Relaxed structures from a DFT study of the aqueous equilibrium [Ni(H2O)6]²⁺ + C7H4O3²⁻ ⇌ [Ni(C7H4O3)(H2O)4] + 2 H2O; ligand, in any protonation state: salicylate

They can include metastable forms and fragments. Learned potentials proposed many of the starting structures.

A dissolved species (7 C, 12 H, 1 Ni and 7 O atoms, triplet), relaxed in B3LYP-D4 in a continuum of water:
27
pbc="F F F"
Ni -0.2 1.198 -1.132
O 0.7 0.721 0.558
C 0.548 -0.456 1.123
C 1.586 -0.918 1.982
C 1.523 -2.145 2.625
C 0.408 -2.982 2.445
C -0.627 -2.547 1.627
C -0.597 -1.304 0.955
C -1.803 -0.945 0.134
O -1.757 0.042 -0.691
O -2.854 -1.621 0.262
H 2.452 -0.264 2.116
H 2.349 -2.46 3.269
H 0.352 -3.954 2.941
H -1.504 -3.18 1.485
O 1.451 2.421 -1.674
O -1.132 2.91 -0.242
O -1.089 1.808 -2.971
O 0.711 -0.395 -2.227
H 1.217 3.326 -1.936
H 2.067 2.525 -0.93
H -2.072 2.731 -0.075
H -0.753 3.072 0.638
H -1.792 1.2 -3.252
H -1.522 2.675 -2.906
H 0.685 -1.229 -1.729
H 1.653 -0.232 -2.394

A dissolved species (7 C, 14 H, 1 Ni and 8 O atoms, triplet), relaxed in B3LYP-D4 in a continuum of water:
30
pbc="F F F"
Ni -1.809 -0.012 1.113
O 1.12 1.453 0.164
C 1.746 0.805 -0.804
C 2.916 1.359 -1.387
C 3.65 0.679 -2.356
C 3.259 -0.599 -2.784
C 2.115 -1.17 -2.228
C 1.341 -0.486 -1.277
C 0.089 -1.119 -0.764
O -0.951 -0.372 -0.701
O 0.082 -2.326 -0.401
H 3.24 2.344 -1.039
H 4.544 1.146 -2.778
H 3.837 -1.136 -3.539
H 1.791 -2.164 -2.547
O -3.742 0.081 0.295
O -2.687 0.393 2.969
O -1.445 1.99 0.578
O -1.965 -2.09 1.357
O 0.067 0.057 2.046
H -3.79 0.675 -0.472
H -4.048 -0.78 -0.035
H -3.484 0.946 2.918
H -2.092 0.852 3.583
H -1.441 2.611 1.323
H -0.486 1.909 0.286
H -1.719 -2.408 2.24
H -1.246 -2.403 0.74
H 0.492 -0.809 2.146
H 0.617 0.573 1.355

A dissolved species (7 C, 14 H, 1 Ni and 8 O atoms, triplet), relaxed in B3LYP-D4 in a continuum of water:
30
pbc="F F F"
Ni 0.437 2.351 -0.425
O -0.242 -2.385 2.778
C -0.536 -2.767 1.516
C -0.901 -4.104 1.289
C -1.212 -4.534 0.003
C -1.166 -3.643 -1.081
C -0.805 -2.318 -0.858
C -0.485 -1.855 0.431
C -0.102 -0.43 0.65
O -0.069 0.348 -0.347
O 0.175 -0.06 1.84
H -0.934 -4.79 2.139
H -1.496 -5.578 -0.159
H -1.412 -3.985 -2.089
H -0.764 -1.611 -1.688
O 0.496 2.167 -2.565
O -1.418 3.048 -0.475
O 1.155 4.358 -0.618
O 2.501 1.764 -0.466
O 0.623 2.521 1.681
H -0.015 -1.413 2.723
H 0.639 1.248 -2.845
H -0.388 2.393 -2.898
H -2.025 2.326 -0.259
H 1.659 4.502 -1.435
H 0.401 4.966 -0.679
H 2.993 2.103 0.299
H 2.581 0.798 -0.404
H 0.453 1.565 1.92
H -0.141 3.014 2.02

A dissolved species (7 C, 10 H, 1 Ni and 6 O atoms, triplet), relaxed in B3LYP-D4 in a continuum of water:
24
pbc="F F F"
Ni 0.873 -0.277 1.629
O 0.328 1.143 0.437
C -0.116 0.934 -0.787
C -0.893 1.962 -1.388
C -1.408 1.84 -2.67
C -1.167 0.678 -3.423
C -0.397 -0.333 -2.862
C 0.142 -0.244 -1.56
C 0.987 -1.391 -1.091
O 1.347 -1.467 0.147
O 1.34 -2.272 -1.908
H -1.079 2.862 -0.796
H -2.007 2.654 -3.091
H -1.573 0.571 -4.431
H -0.192 -1.237 -3.437
O -0.959 -1.107 2.131
O 1.994 -1.511 2.888
O 0.883 1.105 3.196
H 0.258 1.835 3.056
H 1.674 -1.615 3.798
H -1.119 -1.944 1.663
H 0.682 0.758 4.081
H 2.1 -2.413 2.544
H -1.699 -0.532 1.876

A dissolved species with 12 outer waters (7 C, 36 H, 1 Ni and 19 O atoms, triplet), relaxed in B3LYP-D4 in a continuum of water:
63
pbc="F F F"
Ni 0.424 0.267 -0.537
O 1.386 0.596 1.228
C 1.6 -0.395 2.092
C 2.784 -0.369 2.868
C 3.057 -1.35 3.815
C 2.149 -2.397 4.035
C 0.972 -2.429 3.295
C 0.676 -1.457 2.318
C -0.614 -1.599 1.579
O -0.749 -1.083 0.416
O -1.556 -2.25 2.113
H 3.487 0.45 2.705
H 3.986 -1.299 4.389
H 2.359 -3.172 4.774
H 0.251 -3.231 3.456
O 1.566 1.736 -1.583
O -1.041 1.788 -0.12
O -0.568 -0.145 -2.367
O 1.863 -1.219 -0.964
H 1.011 2.522 -1.794
H 2.276 2.054 -0.973
H -1.979 1.466 -0.05
H -0.823 2.183 0.76
H -1.439 -0.571 -2.187
H -0.75 0.624 -2.97
H 2.783 -0.857 -0.923
H 1.764 -1.517 -1.896
O -0.398 3.602 -2.005
H -0.801 3.093 -1.257
H -0.453 4.541 -1.775
O -3.434 -3.519 0.515
H -3.402 -2.951 -0.28
H -2.748 -3.106 1.096
O -2.784 -1.384 -1.297
H -2.097 -1.381 -0.58
H -3.336 -0.615 -1.046
O 3.402 2.045 0.36
H 2.698 1.541 0.864
H 3.644 2.814 0.895
O -3.803 -0.528 2.35
H -3.011 -1.108 2.301
H -4.552 -1.151 2.206
O -5.655 -2.545 1.796
H -6.322 -2.318 1.131
H -4.921 -2.976 1.287
O -3.605 0.927 0.082
H -3.718 0.436 0.943
H -4.282 1.62 0.08
O 1.41 -1.592 -3.699
H 0.59 -1.141 -3.402
H 2.037 -0.85 -3.847
O 4.391 -0.113 -1.105
H 4.193 0.169 -2.022
H 4.235 0.692 -0.567
O 3.125 0.625 -3.56
H 2.519 1.122 -2.959
H 3.388 1.252 -4.25
O -0.036 2.598 2.278
H 0.454 3.432 2.229
H 0.609 1.897 1.997
O -1.038 1.919 -4.051
H -0.823 2.671 -3.451
H -0.353 1.938 -4.737

A dissolved species (7 C, 4 H and 3 O atoms, charge -2, singlet), relaxed in B3LYP-D4 in a continuum of water:
14
pbc="F F F"
O -0.227 -0.643 -2.461
C -0.322 -0.254 -1.222
C -1.578 0.188 -0.694
C -1.742 0.58 0.63
C -0.659 0.546 1.523
C 0.579 0.111 1.046
C 0.783 -0.265 -0.293
C 2.179 -0.668 -0.704
O 2.639 -0.249 -1.81
O 2.849 -1.39 0.099
H -2.431 0.205 -1.381
H -2.726 0.912 0.975
H -0.779 0.85 2.566
H 1.433 0.076 1.728

A dissolved species with 12 outer waters (7 C, 28 H and 15 O atoms, charge -2, singlet), relaxed in B3LYP-D4 in a continuum of water:
50
pbc="F F F"
O -1.961 0.372 -0.99
C -2.192 0.021 0.266
C -3.525 -0.105 0.738
C -3.806 -0.502 2.042
C -2.769 -0.803 2.936
C -1.45 -0.691 2.494
C -1.145 -0.268 1.19
C 0.297 -0.117 0.808
O 0.696 0.992 0.349
O 1.073 -1.111 0.982
H -4.336 0.117 0.04
H -4.848 -0.583 2.366
H -2.985 -1.115 3.96
H -0.627 -0.913 3.178
O 0.945 -2.579 -1.489
H 1.045 -2.208 -0.589
H 0.555 -1.821 -1.998
O 3.764 -0.643 1.048
H 2.789 -0.811 1.002
H 4.054 -0.623 0.105
O -0.779 3.263 0.633
H -1.423 3.241 -0.111
H -0.259 2.426 0.526
O 3.457 -2.954 -2.45
H 2.522 -2.848 -2.127
H 3.38 -3.066 -3.409
O 3.884 1.993 1.802
H 4.76 2.126 2.191
H 3.866 1.036 1.544
O 0.29 -3.565 1.931
H 0.517 -2.658 1.61
H -0.628 -3.489 2.231
O -2.304 2.89 2.883
H -2.328 3.752 3.323
H -1.749 3.038 2.076
O -0.073 -0.361 -2.719
H 0.7 0.223 -2.575
H -0.733 -0.081 -2.025
O -2.632 2.882 -1.433
H -2.283 3.124 -2.304
H -2.414 1.907 -1.327
O 4.413 -0.474 -1.652
H 3.654 0.134 -1.808
H 4.11 -1.347 -1.998
O 2.176 1.148 -1.876
H 1.729 1.126 -0.987
H 2.283 2.087 -2.091
O -3.635 -0.766 -2.746
H -3.022 -0.335 -2.087
H -3.054 -1.06 -3.462

A dissolved species (7 C, 12 H, 1 Ni and 7 O atoms, triplet), relaxed in B3LYP-D4 in a continuum of water:
27
pbc="F F F"
Ni 0.687 -0.137 -1.492
O 1.081 -0.112 0.444
C 0.114 -0.012 1.33
C 0.408 0.619 2.573
C -0.546 0.771 3.568
C -1.854 0.292 3.375
C -2.161 -0.345 2.179
C -1.217 -0.514 1.143
C -1.669 -1.25 -0.085
O -0.978 -1.186 -1.169
O -2.729 -1.922 -0.041
H 1.426 0.992 2.716
H -0.276 1.27 4.503
H -2.614 0.414 4.151
H -3.169 -0.73 2.018
O 0.4 -0.153 -3.603
O 2.43 1.015 -1.879
O -0.39 1.709 -1.441
O 1.779 -1.951 -1.789
H -1.182 1.638 -0.882
H -0.126 0.608 -3.899
H 3.037 1.006 -1.121
H 1.866 -2.432 -0.949
H 0.133 2.421 -1.039
H 2.959 0.713 -2.634
H -0.101 -0.931 -3.897
H 2.691 -1.795 -2.082

A dissolved species (7 C, 14 H, 1 Ni and 8 O atoms, triplet), relaxed in B3LYP-D4 in a continuum of water:
30
pbc="F F F"
Ni -0.604 1.878 -0.779
O 1.817 -0.448 -0.151
C 1.34 -1.599 0.293
C 2.215 -2.701 0.486
C 1.772 -3.907 1.022
C 0.432 -4.071 1.407
C -0.45 -3.006 1.231
C -0.032 -1.793 0.658
C -1.035 -0.709 0.435
O -1.005 -0.121 -0.703
O -1.851 -0.393 1.342
H 3.265 -2.571 0.21
H 2.481 -4.73 1.151
H 0.085 -5.015 1.834
H -1.5 -3.113 1.518
O -1.877 2.17 -2.425
O 0.78 1.708 0.786
O -0.098 3.903 -0.943
O 0.966 1.236 -2.025
O -2.21 2.169 0.537
H 1.249 0.831 0.548
H -2.26 1.27 0.966
H -2.769 1.819 -2.265
H 0.334 4.247 -0.144
H 1.334 0.493 -1.458
H 1.688 1.875 -2.124
H -0.853 4.493 -1.103
H -2.029 2.798 1.254
H -1.562 1.705 -3.218
H 0.377 1.58 1.658

A dissolved species (7 C, 14 H, 1 Ni and 8 O atoms, triplet), relaxed in B3LYP-D4 in a continuum of water:
30
pbc="F F F"
Ni 1.967 1.47 0.26
O -1.271 -2.574 -2.032
C -1.977 -2.183 -0.951
C -3.204 -2.814 -0.685
C -3.958 -2.436 0.422
C -3.507 -1.424 1.285
C -2.293 -0.798 1.024
C -1.509 -1.159 -0.087
C -0.212 -0.478 -0.353
O 0.467 -0.846 -1.374
O 0.175 0.434 0.433
H -3.547 -3.599 -1.362
H -4.911 -2.935 0.617
H -4.103 -1.132 2.153
H -1.926 -0.01 1.684
O 0.81 3.239 0.602
O 3.663 2.484 0.239
O 1.61 1.607 -1.846
O 2.923 -0.43 -0.072
O 2.193 1.208 2.365
H 1.355 4.022 0.423
H 1.345 1.211 2.837
H 1.236 0.712 -2.019
H 3.744 -0.322 -0.578
H 3.879 2.743 -0.668
H 0.056 3.312 -0.006
H 2.436 1.649 -2.354
H 2.294 -0.873 -0.68
H -0.444 -2.009 -2.036
H 2.706 1.931 2.76

A dissolved species (7 C, 10 H, 1 Ni and 6 O atoms, triplet), relaxed in B3LYP-D4 in a continuum of water:
24
pbc="F F F"
Ni -1.279 0.538 1.249
O 0.087 -0.798 0.968
C 0.689 -0.999 -0.188
C 1.935 -1.685 -0.168
C 2.651 -1.944 -1.327
C 2.153 -1.529 -2.575
C 0.931 -0.871 -2.62
C 0.174 -0.592 -1.461
C -1.15 0.086 -1.656
O -1.808 0.53 -0.637
O -1.614 0.214 -2.812
H 2.317 -2.002 0.806
H 3.608 -2.47 -1.264
H 2.713 -1.722 -3.492
H 0.526 -0.551 -3.581
O -0.16 2.284 1.255
O -3.088 1.486 1.684
O -1.114 0.203 3.305
H -1.271 0.967 3.883
H -3.458 1.975 0.93
H 0.794 2.101 1.27
H -0.241 -0.138 3.557
H -0.303 2.808 0.449
H -3.091 2.111 2.427

A dissolved species with 12 outer waters (7 C, 36 H, 1 Ni and 19 O atoms, triplet), relaxed in B3LYP-D4 in a continuum of water:
63
pbc="F F F"
Ni 0.677 0.455 -0.431
O 1.502 0.319 1.434
C 0.733 0.229 2.516
C 1.188 0.816 3.722
C 0.439 0.755 4.891
C -0.796 0.088 4.909
C -1.244 -0.521 3.744
C -0.511 -0.467 2.539
C -1.083 -1.175 1.358
O -0.734 -0.869 0.169
O -1.952 -2.077 1.555
H 2.151 1.33 3.712
H 0.821 1.23 5.799
H -1.392 0.043 5.823
H -2.193 -1.058 3.744
O -0.188 0.566 -2.375
O 2.17 1.8 -1.125
O -0.446 2.123 0.117
O 1.872 -1.178 -1.138
H -1.362 1.94 0.441
H -1.086 0.97 -2.325
H 2.735 2.086 -0.372
H 2.505 -1.419 -0.417
H -0.012 2.712 0.782
H 2.761 1.34 -1.759
H -0.347 -0.322 -2.787
H 2.428 -0.863 -1.889
O -1.584 -4.153 -0.172
H -2.343 -4.187 -0.774
H -1.775 -3.383 0.423
O -4.299 -0.618 1.536
H -3.543 -1.249 1.536
H -4.872 -0.918 0.814
O 3.17 2.35 1.337
H 2.639 1.517 1.504
H 4.026 2.233 1.774
O -3.104 1.755 0.608
H -3.185 1.665 -0.367
H -3.495 0.925 0.965
O 3.271 0.162 -3.074
H 4.142 0.033 -3.478
H 2.687 0.566 -3.764
O 0.53 -3.509 -1.866
H -0.181 -3.712 -1.213
H 1.016 -2.733 -1.506
O -2.862 1.263 -2.119
H -3.413 1.538 -2.868
H -2.992 0.28 -2.026
O 0.875 3.79 1.854
H 1.786 3.432 1.749
H 0.908 4.681 1.476
O -0.764 -1.841 -3.521
H -0.615 -1.999 -4.465
H -0.271 -2.551 -3.027
O -2.804 -1.389 -1.667
H -2.12 -1.291 -0.965
H -2.274 -1.656 -2.446
O 1.327 1.346 -4.556
H 0.724 1.209 -3.788
H 1.461 2.304 -4.607
O 3.394 -1.527 1.089
H 3.175 -2.335 1.577
H 2.728 -0.852 1.387
